Relaxed structures from a DFT study of Se on S's site in free-standing monolayer GaS

They can include metastable forms and reference structures, such as a clean host or a free molecule. Learned potentials proposed many of the starting structures, and made any amorphous part.

A slab (Ga72S71Se), relaxed in HSE06:
144
Lattice="21.5908 0 0 -10.7954 18.6982 0 0 0 21" pbc="T T F"
S 3.595 2.079 8.131
S 7.196 2.077 8.113
S 10.795 2.077 8.109
S 14.394 2.077 8.111
S 17.996 2.078 8.127
S -1.798 5.191 8.128
S 1.799 5.19 8.131
S 5.397 5.193 8.115
S 8.996 5.193 8.109
S 12.595 5.194 8.108
S 16.194 5.194 8.112
S -3.598 8.311 8.111
S 0 8.307 8.119
S 3.598 8.31 8.112
S 7.197 8.31 8.108
S 10.795 8.31 8.106
S 14.394 8.311 8.108
S -5.397 11.428 8.109
S -1.799 11.426 8.113
S 1.799 11.426 8.113
S 5.397 11.427 8.109
S 8.996 11.427 8.108
S 12.595 11.427 8.108
S -7.196 14.544 8.113
S -3.599 14.544 8.113
S 0 14.543 8.112
S 3.599 14.544 8.113
S 7.197 14.544 8.112
S 10.796 14.544 8.114
S -8.998 17.662 8.131
S -5.4 17.661 8.121
S -1.8 17.66 8.114
S 1.8 17.659 8.113
S 5.4 17.661 8.118
S 8.999 17.662 8.129
S 0 2.077 8.158
Ga 3.599 0 9.194
Ga 7.197 0.001 9.182
Ga 10.795 0 9.177
Ga 14.393 0.001 9.18
Ga 17.992 0 9.19
Ga 1.805 3.12 9.21
Ga 5.402 3.118 9.184
Ga 8.997 3.117 9.176
Ga 12.594 3.117 9.175
Ga 16.189 3.118 9.181
Ga 19.785 3.12 9.207
Ga -3.602 6.236 9.181
Ga 0 6.233 9.192
Ga 3.602 6.236 9.184
Ga 7.198 6.233 9.176
Ga 10.795 6.233 9.173
Ga 14.393 6.233 9.174
Ga -1.8 9.349 9.18
Ga 1.8 9.349 9.181
Ga 5.398 9.35 9.175
Ga 8.996 9.349 9.173
Ga 12.594 9.349 9.172
Ga -5.398 9.35 9.174
Ga -7.197 12.465 9.175
Ga -3.599 12.465 9.177
Ga 0 12.466 9.178
Ga 3.599 12.465 9.177
Ga 7.197 12.464 9.175
Ga 10.795 12.464 9.175
Ga -8.995 15.577 9.183
Ga -5.398 15.581 9.181
Ga -1.799 15.582 9.178
Ga 1.799 15.582 9.178
Ga 5.398 15.581 9.18
Ga 8.995 15.577 9.183
Ga 10.795 18.691 9.209
Ga 7.201 0 11.644
Ga 10.796 0 11.639
Ga 14.391 0 11.641
Ga 5.415 3.119 11.645
Ga 9.001 3.117 11.637
Ga 12.591 3.117 11.636
Ga 16.176 3.118 11.641
Ga 3.609 6.246 11.644
Ga 7.201 6.235 11.638
Ga 10.796 6.234 11.634
Ga 14.39 6.235 11.636
Ga 17.982 6.247 11.642
Ga 8.997 9.349 11.634
Ga 12.594 9.349 11.634
Ga -5.4 9.353 11.636
Ga -1.801 9.352 11.642
Ga 1.801 9.352 11.642
Ga 5.401 9.353 11.636
Ga -7.195 12.461 11.637
Ga -3.598 12.466 11.639
Ga 0 12.467 11.639
Ga 3.599 12.466 11.638
Ga 7.195 12.461 11.636
Ga 10.795 12.461 11.637
Ga -5.396 15.579 11.643
Ga -1.798 15.581 11.64
Ga 1.799 15.581 11.639
Ga 5.396 15.579 11.642
Ga 8.99 15.566 11.643
Ga 12.602 15.566 11.644
Ga 3.603 -0.002 11.655
Ga 1.833 3.135 11.672
Ga 19.756 3.137 11.668
Ga 0 6.237 11.653
Ga 7.193 18.695 11.651
Ga 10.796 18.658 11.671
S 3.629 2.078 12.722
S 7.21 2.078 12.71
S 10.796 2.078 12.704
S 14.382 2.078 12.708
S 17.962 2.077 12.717
S -1.815 5.22 12.718
S 1.815 5.221 12.719
S 5.405 5.198 12.708
S 8.999 5.195 12.702
S 12.592 5.195 12.701
S 16.186 5.198 12.705
S -3.605 8.321 12.708
S 0 8.318 12.71
S 3.605 8.322 12.709
S 7.199 8.312 12.702
S 10.796 8.31 12.7
S 14.392 8.312 12.701
S -5.398 11.427 12.704
S -1.799 11.43 12.706
S 1.799 11.43 12.705
S 5.398 11.427 12.704
S 8.996 11.424 12.701
S 12.595 11.424 12.701
S -7.19 14.532 12.709
S -3.596 14.541 12.706
S 0 14.543 12.706
S 3.596 14.542 12.705
S 7.191 14.532 12.708
S 10.795 14.535 12.707
S -8.981 17.632 12.72
S 8.981 17.633 12.719
S -5.39 17.655 12.712
S -1.796 17.658 12.706
S 1.797 17.658 12.705
S 5.391 17.656 12.709
Se -0.001 2.078 12.894

A slab (Ga72S71Se, charge -1, net moment 1 μB), relaxed in r2SCAN+rVV10:
144
Lattice="21.4627 0 0 -10.7314 18.5873 0 0 0 21" pbc="T T F"
S 3.574 2.062 8.139
S 7.154 2.061 8.125
S 10.732 2.06 8.116
S 14.309 2.061 8.125
S 17.889 2.062 8.139
S -1.786 5.157 8.14
S 1.787 5.157 8.14
S 5.366 5.16 8.122
S 8.941 5.16 8.116
S 12.522 5.16 8.116
S 16.097 5.16 8.122
S -3.575 8.257 8.125
S 0.001 8.252 8.128
S 3.576 8.257 8.126
S 7.154 8.255 8.115
S 10.732 8.257 8.119
S 14.31 8.255 8.115
S -5.363 11.356 8.115
S -1.789 11.355 8.119
S 1.79 11.355 8.119
S 5.364 11.356 8.115
S 8.944 11.356 8.114
S 12.519 11.356 8.114
S -7.153 14.454 8.122
S -3.577 14.452 8.118
S 0 14.453 8.123
S 3.578 14.452 8.119
S 7.154 14.454 8.123
S 10.732 14.453 8.12
S -8.944 17.555 8.138
S -5.369 17.554 8.126
S -1.787 17.552 8.119
S 1.789 17.552 8.119
S 5.37 17.554 8.127
S 8.945 17.555 8.138
S 0 2.062 8.172
Ga 1.801 3.101 9.23
Ga 5.365 3.099 9.204
Ga 8.95 3.098 9.195
Ga 12.514 3.098 9.195
Ga 16.098 3.099 9.204
Ga 19.663 3.101 9.23
Ga 0 6.193 9.211
Ga 3.582 6.189 9.204
Ga 7.156 6.193 9.192
Ga 10.732 6.186 9.192
Ga 14.308 6.193 9.192
Ga 17.882 6.189 9.204
Ga -1.783 9.294 9.2
Ga 1.784 9.294 9.2
Ga 5.373 9.294 9.194
Ga 8.938 9.293 9.191
Ga 12.526 9.293 9.191
Ga 16.091 9.294 9.194
Ga -3.577 12.388 9.192
Ga 0 12.381 9.197
Ga 3.578 12.388 9.192
Ga 7.154 12.381 9.193
Ga 10.732 12.386 9.19
Ga 14.309 12.381 9.192
Ga -5.359 15.488 9.198
Ga -1.794 15.489 9.196
Ga 1.795 15.489 9.196
Ga 5.36 15.488 9.199
Ga 8.947 15.484 9.201
Ga 12.516 15.484 9.201
Ga -7.153 18.584 9.209
Ga -3.576 18.578 9.2
Ga 0.001 18.584 9.193
Ga 3.577 18.578 9.2
Ga 7.154 18.584 9.209
Ga 10.732 18.572 9.229
Ga 5.378 3.1 11.636
Ga 8.954 3.099 11.628
Ga 12.51 3.098 11.628
Ga 16.085 3.1 11.636
Ga 3.589 6.2 11.636
Ga 7.158 6.194 11.632
Ga 10.732 6.187 11.625
Ga 14.305 6.194 11.632
Ga 17.875 6.2 11.636
Ga -1.784 9.297 11.634
Ga 1.784 9.297 11.634
Ga 5.376 9.297 11.627
Ga 8.938 9.293 11.624
Ga 12.526 9.293 11.624
Ga 16.088 9.297 11.627
Ga -3.577 12.388 11.632
Ga 0 12.382 11.629
Ga 3.577 12.388 11.632
Ga 7.153 12.377 11.626
Ga 10.732 12.383 11.63
Ga 14.311 12.377 11.625
Ga -5.357 15.486 11.632
Ga -1.793 15.489 11.629
Ga 1.794 15.489 11.629
Ga 5.358 15.486 11.632
Ga 8.942 15.472 11.633
Ga 12.522 15.471 11.633
Ga -7.149 18.581 11.648
Ga -3.573 18.576 11.633
Ga 0 18.583 11.633
Ga 3.574 18.576 11.633
Ga 7.15 18.581 11.649
Ga 1.832 3.119 11.663
Ga 19.632 3.119 11.663
Ga 0 6.197 11.651
Ga 10.732 18.533 11.661
S 3.609 2.059 12.725
S 7.168 2.061 12.707
S 10.732 2.06 12.708
S 14.296 2.061 12.707
S 17.854 2.059 12.725
S -1.803 5.188 12.726
S 1.803 5.188 12.726
S 5.375 5.164 12.712
S 8.945 5.161 12.705
S 12.519 5.161 12.705
S 16.088 5.165 12.712
S -3.583 8.27 12.707
S 0 8.265 12.716
S 3.584 8.27 12.707
S 7.157 8.258 12.706
S 10.732 8.258 12.697
S 14.307 8.258 12.705
S -5.364 11.357 12.706
S -1.79 11.36 12.709
S 1.79 11.36 12.709
S 5.365 11.357 12.707
S 8.944 11.353 12.704
S 12.52 11.353 12.704
S -7.147 14.442 12.705
S -3.574 14.45 12.708
S 3.575 14.45 12.709
S 7.148 14.442 12.706
S 10.732 14.443 12.709
S 0 14.453 12.702
S -8.925 17.524 12.722
S -5.359 17.547 12.713
S 5.36 17.547 12.714
S 8.926 17.524 12.723
S -1.784 17.55 12.709
S 1.785 17.55 12.709
Se 0 2.061 12.886

A slab (Ga72S71Se, charge -1, net moment 1 μB), relaxed in r2SCAN+rVV10:
144
Lattice="21.4627 0 0 -10.7314 18.5873 0 0 0 21" pbc="T T F"
S 3.573 2.066 8.138
S 7.152 2.067 8.126
S 10.729 2.065 8.118
S 14.306 2.066 8.125
S 17.886 2.067 8.135
S -1.789 5.163 8.136
S 1.785 5.163 8.138
S 5.364 5.166 8.123
S 8.939 5.166 8.118
S 12.519 5.166 8.118
S 16.094 5.166 8.122
S -3.579 8.263 8.125
S -0.002 8.259 8.128
S 3.574 8.264 8.125
S 7.151 8.262 8.118
S 10.729 8.263 8.122
S 14.306 8.262 8.118
S -5.366 11.362 8.118
S -1.792 11.361 8.121
S 1.787 11.361 8.121
S 5.361 11.362 8.118
S 8.941 11.362 8.118
S 12.516 11.362 8.118
S -7.156 14.459 8.127
S -3.58 14.458 8.122
S -0.003 14.459 8.126
S 3.575 14.458 8.121
S 7.151 14.459 8.125
S 10.729 14.458 8.123
S -8.945 17.559 8.138
S -5.371 17.559 8.128
S -1.79 17.557 8.122
S 1.785 17.557 8.121
S 5.367 17.559 8.128
S 8.942 17.559 8.138
S -0.002 2.067 8.167
Ga 3.575 0.002 9.209
Ga 10.729 0.002 9.195
Ga 17.883 0.002 9.208
Ga 1.797 3.106 9.226
Ga 5.362 3.105 9.204
Ga 8.947 3.104 9.197
Ga 12.511 3.103 9.196
Ga 16.095 3.104 9.202
Ga 19.66 3.106 9.225
Ga -0.003 6.198 9.208
Ga 3.578 6.195 9.203
Ga 7.153 6.198 9.194
Ga 10.729 6.191 9.195
Ga 14.305 6.198 9.194
Ga 17.88 6.195 9.203
Ga -1.787 9.299 9.201
Ga 1.781 9.299 9.201
Ga 5.369 9.299 9.196
Ga 8.935 9.299 9.195
Ga 12.523 9.299 9.195
Ga 16.088 9.299 9.196
Ga -3.58 12.393 9.195
Ga -0.003 12.387 9.199
Ga 3.575 12.394 9.195
Ga 7.151 12.387 9.196
Ga 10.729 12.392 9.194
Ga 14.306 12.386 9.197
Ga -5.363 15.494 9.202
Ga -1.796 15.494 9.199
Ga 1.791 15.494 9.199
Ga 5.357 15.494 9.201
Ga 8.945 15.489 9.204
Ga 12.513 15.489 9.204
Ga -3.579 18.583 9.202
Ga 3.574 18.583 9.201
Ga 10.729 18.576 9.227
Ga 3.579 0 11.649
Ga 10.729 0.002 11.635
Ga 17.88 0 11.648
Ga 5.375 3.105 11.636
Ga 8.951 3.104 11.63
Ga 12.507 3.104 11.629
Ga 16.083 3.105 11.635
Ga -0.003 6.202 11.648
Ga 3.585 6.206 11.636
Ga 7.155 6.199 11.634
Ga 10.729 6.192 11.628
Ga 14.303 6.199 11.633
Ga 17.873 6.206 11.635
Ga -1.787 9.302 11.634
Ga 1.782 9.302 11.634
Ga 5.372 9.302 11.629
Ga 8.936 9.298 11.628
Ga 12.523 9.298 11.628
Ga 16.086 9.302 11.629
Ga -3.579 12.393 11.635
Ga -0.002 12.388 11.632
Ga 3.574 12.394 11.635
Ga 7.15 12.383 11.63
Ga 10.729 12.389 11.634
Ga 14.307 12.382 11.63
Ga -5.36 15.492 11.635
Ga -1.796 15.494 11.632
Ga 1.791 15.494 11.632
Ga 5.355 15.491 11.634
Ga 8.939 15.478 11.636
Ga 12.519 15.478 11.637
Ga -3.576 18.582 11.635
Ga 3.571 18.582 11.634
Ga 1.828 3.124 11.659
Ga 19.629 3.125 11.658
Ga 10.729 18.541 11.66
S 3.605 2.066 12.724
S 7.165 2.067 12.708
S 10.729 2.065 12.71
S 14.294 2.067 12.708
S 17.853 2.066 12.723
S -1.804 5.192 12.723
S 1.8 5.192 12.723
S 5.371 5.17 12.712
S 8.942 5.167 12.708
S 12.517 5.166 12.707
S 16.087 5.17 12.712
S -3.585 8.274 12.708
S -0.002 8.269 12.714
S 3.581 8.274 12.709
S 7.154 8.263 12.707
S 10.729 8.263 12.701
S 14.304 8.263 12.708
S -5.366 11.361 12.71
S -1.792 11.364 12.711
S 1.787 11.364 12.711
S 5.361 11.362 12.71
S 8.941 11.359 12.708
S 12.517 11.359 12.708
S -7.15 14.448 12.709
S 7.145 14.448 12.709
S 10.729 14.449 12.713
S -3.577 14.455 12.712
S -0.002 14.459 12.705
S 3.572 14.456 12.711
S -8.928 17.531 12.724
S 8.924 17.531 12.723
S -5.362 17.553 12.716
S -1.787 17.556 12.711
S 1.783 17.556 12.711
S 5.358 17.554 12.714
Se -0.003 2.068 12.882

A slab (Ga72S71Se, charge -2), relaxed in r2SCAN+rVV10:
144
Lattice="21.4627 0 0 -10.7314 18.5873 0 0 0 21" pbc="T T F"
S 14.23 2.04 7.963
S 17.844 2.034 7.99
S 0.01 2.059 8.045
S -1.781 5.215 7.991
S 12.489 5.161 8.043
S 16.049 5.19 8.008
S -3.595 8.337 7.968
S 14.295 8.289 8.044
S 3.581 2.07 8.127
S 7.148 2.061 8.076
S 10.704 2.062 8.058
S 1.783 5.139 8.121
S 5.357 5.158 8.084
S 8.925 5.162 8.068
S 0.002 8.264 8.08
S 3.571 8.253 8.08
S 7.147 8.261 8.077
S 10.721 8.267 8.064
S -5.376 11.383 8.061
S -1.786 11.371 8.064
S 1.789 11.361 8.068
S 5.364 11.36 8.078
S 8.939 11.365 8.078
S 12.512 11.375 8.069
S -7.154 14.463 8.077
S -3.579 14.464 8.072
S -0.003 14.457 8.066
S 3.575 14.454 8.067
S 7.158 14.465 8.08
S 10.731 14.466 8.084
S -8.945 17.548 8.126
S 1.778 17.544 8.062
S -5.367 17.555 8.089
S -1.797 17.552 8.071
S 5.364 17.551 8.078
S 8.961 17.571 8.119
Ga 10.73 0 9.133
Ga 14.306 0.034 9.113
Ga 17.893 0.061 9.14
Ga 8.932 3.092 9.143
Ga 12.526 3.079 9.109
Ga 16.084 3.098 9.073
Ga -0.049 6.159 9.141
Ga 10.723 6.191 9.13
Ga 14.295 6.203 9.095
Ga 17.879 6.199 9.079
Ga -5.345 9.295 9.112
Ga -1.82 9.277 9.116
Ga 1.774 9.289 9.145
Ga 5.352 9.289 9.148
Ga 8.938 9.296 9.144
Ga 12.52 9.303 9.131
Ga -7.155 12.402 9.145
Ga -3.578 12.392 9.135
Ga -0.003 12.391 9.14
Ga 3.569 12.396 9.145
Ga 7.151 12.405 9.149
Ga -1.79 15.489 9.143
Ga 1.787 15.491 9.139
Ga 5.362 15.504 9.144
Ga 3.566 0.006 9.169
Ga 7.149 0 9.153
Ga -0.002 0.134 9.167
Ga 1.67 3.032 9.167
Ga 5.358 3.09 9.165
Ga 3.554 6.176 9.16
Ga 7.139 6.188 9.15
Ga 10.73 12.408 9.151
Ga -8.94 15.5 9.166
Ga -5.369 15.493 9.154
Ga 8.948 15.519 9.161
Ga 18.798 3.603 9.545
Ga 16.184 3.11 11.483
Ga 17.919 6.124 11.489
Ga 14.317 6.191 11.529
Ga 0.026 0.009 11.621
Ga 10.742 0.002 11.57
Ga 14.316 0.043 11.559
Ga 17.892 0.04 11.582
Ga -1.668 3.028 11.649
Ga 1.795 3.071 11.621
Ga 5.393 3.093 11.597
Ga 8.957 3.093 11.577
Ga 12.563 3.079 11.552
Ga -0.032 6.171 11.583
Ga 3.574 6.193 11.593
Ga 7.152 6.19 11.586
Ga 10.739 6.188 11.565
Ga -5.329 9.267 11.555
Ga -1.821 9.267 11.561
Ga 1.779 9.29 11.579
Ga 5.358 9.292 11.585
Ga 8.945 9.292 11.58
Ga 12.53 9.291 11.566
Ga -7.143 12.382 11.579
Ga -3.574 12.382 11.572
Ga -0.002 12.387 11.575
Ga 3.57 12.395 11.581
Ga 7.151 12.398 11.585
Ga 10.735 12.396 11.587
Ga -8.925 15.468 11.597
Ga -5.359 15.483 11.592
Ga -1.783 15.486 11.58
Ga 1.792 15.493 11.574
Ga 5.364 15.499 11.578
Ga 8.943 15.493 11.593
Ga -7.143 18.581 11.607
Ga -3.568 18.585 11.592
S 10.749 2.068 12.635
S 12.527 5.158 12.618
S 16.097 5.163 12.577
S -0.007 8.27 12.635
S 10.737 8.257 12.642
S 14.316 8.257 12.62
S -5.36 11.343 12.637
S -1.786 11.352 12.636
S 1.797 17.558 12.634
S 5.354 17.556 12.634
S 3.637 2.059 12.681
S 7.187 2.061 12.671
S 14.312 2.071 12.654
S 17.855 2.057 12.699
S -1.797 5.194 12.699
S 1.798 5.176 12.66
S 5.375 5.166 12.673
S 8.951 5.163 12.651
S -3.581 8.26 12.66
S 3.577 8.269 12.664
S 7.156 8.263 12.656
S 1.787 11.362 12.656
S 5.363 11.36 12.656
S 8.942 11.356 12.656
S 12.524 11.352 12.652
S -7.134 14.432 12.673
S -3.566 14.447 12.655
S 10.733 14.447 12.673
S 0.005 14.455 12.652
S 3.574 14.457 12.656
S 7.147 14.453 12.664
S -8.908 17.506 12.681
S -5.342 17.541 12.675
S 8.936 17.54 12.66
S -1.774 17.55 12.655
Se 0.129 1.992 13.037

A slab (Ga72S71Se, charge -2), relaxed in r2SCAN+rVV10:
144
Lattice="21.4627 0 0 -10.7314 18.5873 0 0 0 21" pbc="T T F"
S 17.847 2.016 7.978
S 0.014 2.058 8.049
S 14.252 2.052 7.993
S -1.765 5.222 7.978
S 16.039 5.197 8.007
S -3.594 8.318 7.993
S 3.587 2.07 8.124
S 7.154 2.062 8.082
S 10.712 2.062 8.071
S 1.79 5.142 8.118
S 5.363 5.159 8.087
S 8.929 5.162 8.077
S 12.489 5.16 8.059
S 0.004 8.269 8.087
S 3.574 8.255 8.086
S 7.15 8.26 8.085
S 10.724 8.266 8.076
S 14.296 8.29 8.059
S -5.372 11.378 8.071
S -1.785 11.368 8.075
S 1.792 11.362 8.077
S 5.365 11.36 8.086
S 8.941 11.364 8.085
S 12.514 11.372 8.077
S -7.151 14.46 8.082
S -3.576 14.462 8.079
S 0 14.457 8.076
S 3.577 14.453 8.076
S 7.158 14.463 8.086
S 10.734 14.462 8.087
S -8.941 17.545 8.124
S 1.783 17.548 8.075
S 5.361 17.547 8.087
S -5.363 17.554 8.093
S -1.792 17.552 8.079
S 8.962 17.565 8.118
Ga 10.733 0.001 9.144
Ga 14.311 0.04 9.126
Ga 17.895 0.053 9.14
Ga 12.536 3.079 9.125
Ga 16.132 3.125 9.1
Ga -0.041 6.162 9.14
Ga 10.724 6.191 9.144
Ga 14.294 6.205 9.109
Ga 17.88 6.153 9.1
Ga -5.341 9.29 9.125
Ga -1.822 9.272 9.126
Ga 12.521 9.303 9.144
Ga -3.576 12.39 9.144
Ga -0.002 12.39 9.148
Ga 1.79 15.492 9.148
Ga 3.567 0.006 9.169
Ga 7.153 0 9.158
Ga 0.001 0.127 9.164
Ga 1.68 3.034 9.164
Ga 5.362 3.09 9.168
Ga 8.938 3.092 9.152
Ga 3.56 6.176 9.163
Ga 7.143 6.188 9.158
Ga 1.777 9.291 9.153
Ga 5.355 9.289 9.156
Ga 8.94 9.296 9.153
Ga -7.151 12.399 9.152
Ga 3.571 12.396 9.154
Ga 7.153 12.404 9.156
Ga 10.733 12.406 9.158
Ga -8.937 15.497 9.168
Ga -5.366 15.492 9.158
Ga -1.787 15.489 9.151
Ga 5.363 15.501 9.153
Ga 8.951 15.515 9.163
Ga 18.827 3.587 9.507
Ga 16.151 3.096 11.511
Ga -3.548 6.151 11.511
Ga 14.319 6.19 11.543
Ga 0.023 0.01 11.616
Ga 10.741 0.001 11.581
Ga 14.314 0.038 11.571
Ga 17.893 0.039 11.582
Ga -1.685 3.039 11.64
Ga 1.792 3.073 11.616
Ga 5.392 3.092 11.599
Ga 8.956 3.093 11.586
Ga 12.556 3.08 11.567
Ga -0.03 6.171 11.582
Ga 3.575 6.194 11.595
Ga 7.153 6.19 11.594
Ga 10.739 6.189 11.578
Ga -5.332 9.272 11.567
Ga -1.818 9.27 11.571
Ga 1.781 9.29 11.587
Ga 5.36 9.292 11.592
Ga 8.946 9.292 11.589
Ga 12.53 9.291 11.578
Ga -7.143 12.383 11.586
Ga -3.573 12.383 11.581
Ga 0 12.387 11.583
Ga 3.572 12.395 11.59
Ga 7.153 12.398 11.592
Ga 10.736 12.396 11.593
Ga -8.924 15.47 11.599
Ga -5.359 15.484 11.596
Ga -1.782 15.486 11.588
Ga 1.793 15.492 11.583
Ga 5.366 15.498 11.587
Ga 8.943 15.493 11.595
Ga -7.147 18.583 11.606
Ga -3.569 18.585 11.596
S 10.744 2.067 12.649
S 12.527 5.159 12.633
S 16.1 5.162 12.591
S -0.005 8.267 12.641
S 14.316 8.258 12.633
S -5.36 11.348 12.649
S -1.785 11.354 12.647
S 1.795 17.555 12.647
S 5.358 17.556 12.641
S 3.632 2.061 12.68
S 7.183 2.06 12.676
S 14.298 2.063 12.68
S 17.854 2.059 12.696
S -1.798 5.195 12.696
S 1.798 5.176 12.66
S 5.374 5.164 12.675
S 8.95 5.162 12.661
S -3.58 8.272 12.68
S 3.579 8.268 12.67
S 7.157 8.262 12.664
S 10.737 8.259 12.655
S 1.788 11.361 12.664
S 5.365 11.36 12.664
S 8.943 11.357 12.664
S 12.525 11.354 12.661
S -7.135 14.435 12.676
S -3.567 14.449 12.662
S 10.735 14.449 12.675
S 0.005 14.454 12.66
S 3.576 14.457 12.664
S 7.15 14.452 12.67
S -8.911 17.51 12.68
S -5.346 17.544 12.675
S -1.777 17.55 12.662
S 8.937 17.541 12.66
Se 0.116 1.999 13.022

A slab (Ga72S71Se, charge -2), relaxed in HSE06:
144
Lattice="21.5908 0 0 -10.7954 18.6982 0 0 0 21" pbc="T T F"
S 17.942 2.034 7.975
S 0.037 2.056 8.013
S 14.323 2.058 7.974
S 12.562 5.191 8.043
S 16.137 5.227 7.994
S -1.788 5.258 7.975
S 14.38 8.34 8.043
S -3.617 8.383 7.971
S 3.614 2.08 8.11
S 7.198 2.073 8.068
S 10.772 2.074 8.057
S 1.796 5.171 8.109
S 5.392 5.19 8.075
S 8.98 5.193 8.064
S 0.003 8.321 8.072
S 3.593 8.305 8.073
S 7.19 8.311 8.072
S 10.785 8.316 8.061
S -5.406 11.45 8.056
S -1.796 11.44 8.061
S 1.801 11.431 8.064
S 5.396 11.428 8.074
S 8.993 11.433 8.073
S 12.587 11.442 8.065
S -7.193 14.545 8.068
S -3.598 14.549 8.066
S -0.001 14.544 8.064
S 3.596 14.54 8.065
S 10.796 14.55 8.076
S 7.199 14.551 8.074
S -8.991 17.644 8.11
S -5.393 17.656 8.078
S -1.804 17.656 8.066
S 1.79 17.651 8.062
S 5.39 17.651 8.074
S 9.013 17.673 8.109
Ga 3.591 0.004 9.144
Ga 7.195 -0.001 9.136
Ga 10.795 0 9.123
Ga 14.393 0.037 9.106
Ga 0.005 0.129 9.138
Ga 17.997 0.057 9.122
Ga 1.689 3.046 9.139
Ga 5.395 3.107 9.146
Ga 8.99 3.11 9.13
Ga 12.605 3.097 9.103
Ga 16.203 3.134 9.067
Ga -0.047 6.201 9.12
Ga 3.576 6.213 9.142
Ga 7.183 6.226 9.136
Ga 10.787 6.228 9.12
Ga 14.379 6.241 9.085
Ga 17.983 6.221 9.064
Ga -1.831 9.333 9.104
Ga 1.785 9.347 9.131
Ga 5.384 9.345 9.134
Ga -5.377 9.351 9.102
Ga 8.992 9.352 9.131
Ga 12.595 9.359 9.121
Ga -7.195 12.474 9.131
Ga -3.599 12.465 9.123
Ga -0.003 12.465 9.128
Ga 3.591 12.47 9.133
Ga 7.194 12.48 9.135
Ga 10.794 12.482 9.137
Ga -8.99 15.589 9.147
Ga -5.398 15.584 9.137
Ga -1.799 15.581 9.13
Ga 1.799 15.585 9.129
Ga 5.393 15.595 9.133
Ga 9.002 15.611 9.144
Ga 18.918 3.62 9.523
Ga 16.262 3.123 11.503
Ga 14.403 6.228 11.543
Ga 18.021 6.167 11.499
Ga 0.027 0.008 11.617
Ga 10.804 0.001 11.585
Ga 14.399 0.04 11.576
Ga 17.996 0.039 11.588
Ga 1.807 3.09 11.618
Ga 5.425 3.111 11.601
Ga 9.009 3.111 11.589
Ga 12.631 3.098 11.57
Ga -0.031 6.21 11.586
Ga 3.595 6.23 11.598
Ga 7.194 6.227 11.596
Ga 10.802 6.226 11.579
Ga -5.363 9.327 11.569
Ga -1.831 9.325 11.574
Ga 1.79 9.346 11.589
Ga 5.39 9.348 11.595
Ga 8.998 9.348 11.591
Ga 12.604 9.347 11.579
Ga -7.186 12.457 11.589
Ga -3.595 12.457 11.584
Ga -0.002 12.461 11.587
Ga 3.592 12.469 11.594
Ga 7.194 12.472 11.596
Ga 10.799 12.47 11.597
Ga -8.978 15.561 11.602
Ga -5.391 15.575 11.599
Ga -1.794 15.579 11.592
Ga 1.802 15.585 11.588
Ga 5.396 15.591 11.591
Ga 8.996 15.586 11.6
Ga -7.185 18.692 11.606
Ga -3.59 18.696 11.599
Ga -1.686 3.051 11.66
S 10.807 2.079 12.643
S 12.6 5.191 12.625
S 16.193 5.194 12.585
S -0.006 8.319 12.638
S 10.799 8.308 12.648
S 14.4 8.307 12.625
S -5.393 11.415 12.643
S -1.797 11.422 12.642
S 1.804 17.66 12.643
S 5.387 17.66 12.639
S 3.657 2.071 12.673
S 7.226 2.072 12.671
S 14.387 2.08 12.667
S 17.957 2.068 12.698
S -1.808 5.23 12.696
S 1.808 5.205 12.654
S 5.406 5.196 12.67
S 9.002 5.194 12.654
S -3.603 8.314 12.665
S 3.598 8.317 12.664
S 7.198 8.312 12.657
S 1.798 11.429 12.66
S 5.395 11.428 12.658
S 8.995 11.424 12.658
S 12.598 11.421 12.655
S -7.177 14.52 12.672
S -3.588 14.535 12.658
S 0.004 14.54 12.656
S 3.595 14.542 12.661
S 7.191 14.539 12.666
S 10.799 14.535 12.672
S -8.961 17.613 12.673
S -5.376 17.646 12.671
S 8.992 17.647 12.654
S -1.787 17.654 12.658
Se 0.129 2.004 13.029
